Relaxed structures from a DFT study of trisilylamine adsorbed on a free monolayer of h-BN

They can include metastable forms and reference structures, such as a clean host or a free molecule. Learned potentials proposed many of the starting structures, and made any amorphous part.

A slab (B25H9N26Si3), relaxed in r2SCAN+rVV10 with the first atom held:
63
Lattice="12.5026 0 0 -6.2513 10.8276 0 0 0 21" pbc="T T F"
B 0 1.444 5.028
N 1.249 0.722 5.031
N 3.75 0.722 5.048
N 6.25 0.722 5.04
N 8.751 0.722 5.036
N 11.252 0.722 5.03
B 2.5 1.443 5.041
B 5 1.444 5.045
B 7.5 1.444 5.037
B 10.001 1.444 5.035
N -0.001 2.887 5.032
N 2.5 2.887 5.043
N 5 2.887 5.047
N 7.5 2.887 5.039
N 10.001 2.887 5.04
B -1.251 3.609 5.044
B 1.249 3.609 5.041
B 3.75 3.609 5.046
B 6.25 3.609 5.046
B 8.751 3.609 5.048
N 1.249 5.053 5.049
N 3.75 5.053 5.046
B 2.5 5.774 5.045
B 5 5.774 5.046
N 2.5 7.218 5.039
N 5 7.218 5.039
B 1.25 7.94 5.049
B 3.75 7.939 5.036
B 6.25 7.94 5.047
N 1.25 9.384 5.044
N 3.75 9.383 5.036
N 6.25 9.384 5.038
B -5.002 10.106 5.043
B -0.001 10.106 5.05
B 2.499 10.105 5.038
B 5.001 10.105 5.034
N -1.251 5.052 5.058
N 6.25 5.053 5.051
N 8.751 5.053 5.059
B -2.501 5.774 5.064
B -0.001 5.774 5.056
B 7.501 5.775 5.057
N -2.501 7.218 5.068
N -0.001 7.218 5.06
N 7.5 7.218 5.059
B -3.752 7.94 5.063
B -1.251 7.94 5.065
N -3.752 9.384 5.057
N -1.251 9.384 5.06
B -2.501 10.105 5.056
H 0.087 0.189 7.912
H 8.569 2.146 7.923
H -1.22 2.245 7.851
H 2.634 8.512 7.927
H 5.069 8.617 7.853
H 1.192 10.811 7.859
N 10.016 0.007 8.411
Si 8.475 0.801 8.542
Si 11.476 0.944 8.535
Si 3.849 9.102 8.542
H 8.061 0.974 9.96
H -0.664 1.218 9.951
H 3.913 8.657 9.959

A slab (B25H9N26Si3), relaxed in r2SCAN+rVV10 with the first atom held:
63
Lattice="12.5026 0 0 -6.2513 10.8276 0 0 0 21" pbc="T T F"
B 0 1.444 5.028
N 1.25 0.722 5.029
N 8.751 0.722 5.034
N 11.252 0.722 5.029
B 2.5 1.444 5.046
B 7.501 1.444 5.049
B 10.001 1.444 5.031
N -0.001 2.887 5.029
N 10.001 2.887 5.033
B -1.251 3.609 5.035
B 1.25 3.609 5.043
B 8.751 3.609 5.046
N -1.251 5.053 5.044
N 1.25 5.053 5.046
N 8.751 5.053 5.048
B -2.501 5.774 5.046
B -0.001 5.774 5.045
B 2.5 5.775 5.047
B 7.501 5.774 5.047
N -2.501 7.218 5.046
N -0.001 7.218 5.046
N 2.5 7.218 5.036
N 5 7.218 5.036
N 7.501 7.218 5.035
B -3.752 7.94 5.039
B -1.251 7.94 5.047
B 1.25 7.94 5.039
B 3.75 7.939 5.035
B 6.251 7.939 5.034
N -3.751 9.384 5.034
N -1.251 9.384 5.049
N 1.249 9.384 5.036
N 3.75 9.384 5.034
N 6.251 9.384 5.032
B -5.001 10.106 5.031
B -2.501 10.106 5.046
B -0.001 10.106 5.047
B 2.499 10.106 5.034
B 5 10.106 5.035
N 3.75 0.722 5.053
N 6.251 0.722 5.055
B 5 1.444 5.059
N 2.5 2.887 5.051
N 5 2.887 5.063
N 7.501 2.887 5.055
B 3.75 3.609 5.058
B 6.251 3.609 5.06
N 3.75 5.053 5.055
N 6.251 5.053 5.056
B 5 5.775 5.05
H 9.981 1.524 7.897
H -0.084 1.583 7.914
H 3.693 7.886 7.901
H 6.411 7.945 7.919
H 2.423 9.967 7.919
H -4.923 10.085 7.896
N 5.001 10.108 8.419
Si 11.209 1.014 8.555
Si 3.523 9.204 8.558
Si 6.524 9.28 8.556
H 11.188 1.457 9.974
H 3.152 8.965 9.979
H 6.919 9.08 9.977

A slab (B25H9N26Si3), relaxed in r2SCAN+rVV10 with the first atom held:
63
Lattice="12.5026 0 0 -6.2513 10.8276 0 0 0 21" pbc="T T F"
B 0 1.444 5.028
N 1.25 0.722 5.028
N 3.751 0.722 5.021
N 6.252 0.722 5.022
N 8.752 0.722 5.03
N 11.252 0.722 5.035
B 2.501 1.444 5.023
B 5.001 1.444 5.021
B 7.502 1.444 5.022
B 10.002 1.444 5.027
N 0 2.888 5.016
N 2.501 2.888 5.022
N 5.001 2.888 5.02
N 7.502 2.887 5.011
N 10.002 2.888 5.014
B -1.25 3.609 5.014
B 1.25 3.61 5.016
B 3.751 3.61 5.021
B 6.252 3.609 5.014
B 8.752 3.609 5.012
N -1.25 5.053 5.012
N 1.25 5.053 5.011
N 3.751 5.053 5.022
N 6.251 5.053 5.011
N 8.752 5.053 5.012
B -2.5 5.775 5.015
B 0.001 5.775 5.011
B 2.501 5.775 5.021
B 5.001 5.775 5.022
B 7.501 5.775 5.012
N -2.5 7.219 5.011
N 0 7.219 5.01
N 2.501 7.219 5.028
N 5.001 7.219 5.03
N 7.502 7.219 5.012
B -3.751 7.941 5.012
B -1.249 7.941 5.01
B 1.25 7.94 5.024
B 3.751 7.94 5.034
B 6.251 7.94 5.026
N -3.751 9.384 5.012
N -1.25 9.384 5.011
N 1.25 9.384 5.029
N 3.751 9.384 5.038
N 6.251 9.384 5.032
B -5.001 10.106 5.024
B -2.5 10.106 5.014
B 0 10.106 5.021
B 2.501 10.106 5.034
B 5.001 10.106 5.037
H -1.183 3.556 7.886
H 8.602 3.611 7.895
H 0.08 5.642 7.894
H 7.427 5.748 7.886
H -1.232 8.023 7.884
H -3.67 8.074 7.895
N -2.496 5.776 8.404
Si -1.014 4.877 8.54
Si 8.486 4.942 8.54
Si -2.459 7.51 8.539
H -0.637 4.643 9.959
H 8.095 4.732 9.96
H -2.442 7.953 9.958

A slab (B25H9N26Si3), relaxed in r2SCAN+rVV10 with the first atom held:
63
Lattice="12.5026 0 0 -6.2513 10.8276 0 0 0 21" pbc="T T F"
B 0 1.444 5.028
N 1.25 0.722 5.046
N 8.752 0.722 5.037
N 11.253 0.722 5.032
B 7.502 1.444 5.038
B 10.002 1.444 5.027
N 0 2.888 5.01
N 2.501 2.888 5.049
N 7.502 2.888 5.021
N 10.002 2.888 5.01
B -1.25 3.609 5.006
B 1.25 3.61 5.031
B 6.252 3.61 5.04
B 8.752 3.609 5.011
N -1.25 5.053 5.01
N 1.251 5.053 5.035
N 6.252 5.053 5.043
N 8.752 5.053 5.014
B -2.5 5.775 5.011
B 0.001 5.775 5.028
B 7.502 5.775 5.034
N -2.5 7.218 5.019
N 0 7.219 5.038
N 7.502 7.218 5.041
B -3.751 7.94 5.037
B -1.25 7.94 5.037
B 5.001 10.106 5.049
N 3.751 0.722 5.058
N 6.252 0.722 5.054
B 2.501 1.444 5.051
B 5.002 1.444 5.056
N 5.002 2.888 5.055
B 3.751 3.61 5.055
N 3.751 5.053 5.056
B 2.501 5.775 5.051
B 5.002 5.775 5.055
N 2.501 7.219 5.057
N 5.001 7.219 5.059
B 1.251 7.94 5.052
B 3.751 7.94 5.06
B 6.252 7.94 5.053
N -3.75 9.384 5.052
N -1.25 9.384 5.053
N 1.251 9.384 5.056
N 3.751 9.384 5.056
N 6.252 9.384 5.053
B -5.001 10.106 5.051
B -2.5 10.106 5.055
B 0.001 10.106 5.056
B 2.501 10.106 5.051
H -1.124 2.148 7.914
H 8.682 2.143 7.904
H 7.454 4.25 7.922
H 0.088 4.264 7.892
H -3.707 6.592 7.911
H -1.267 6.601 7.913
N -2.478 4.334 8.454
Si -0.971 3.473 8.564
Si 8.527 3.458 8.572
Si -2.486 6.068 8.57
H 8.133 3.215 9.985
H -0.559 3.251 9.975
H -2.489 6.532 9.983
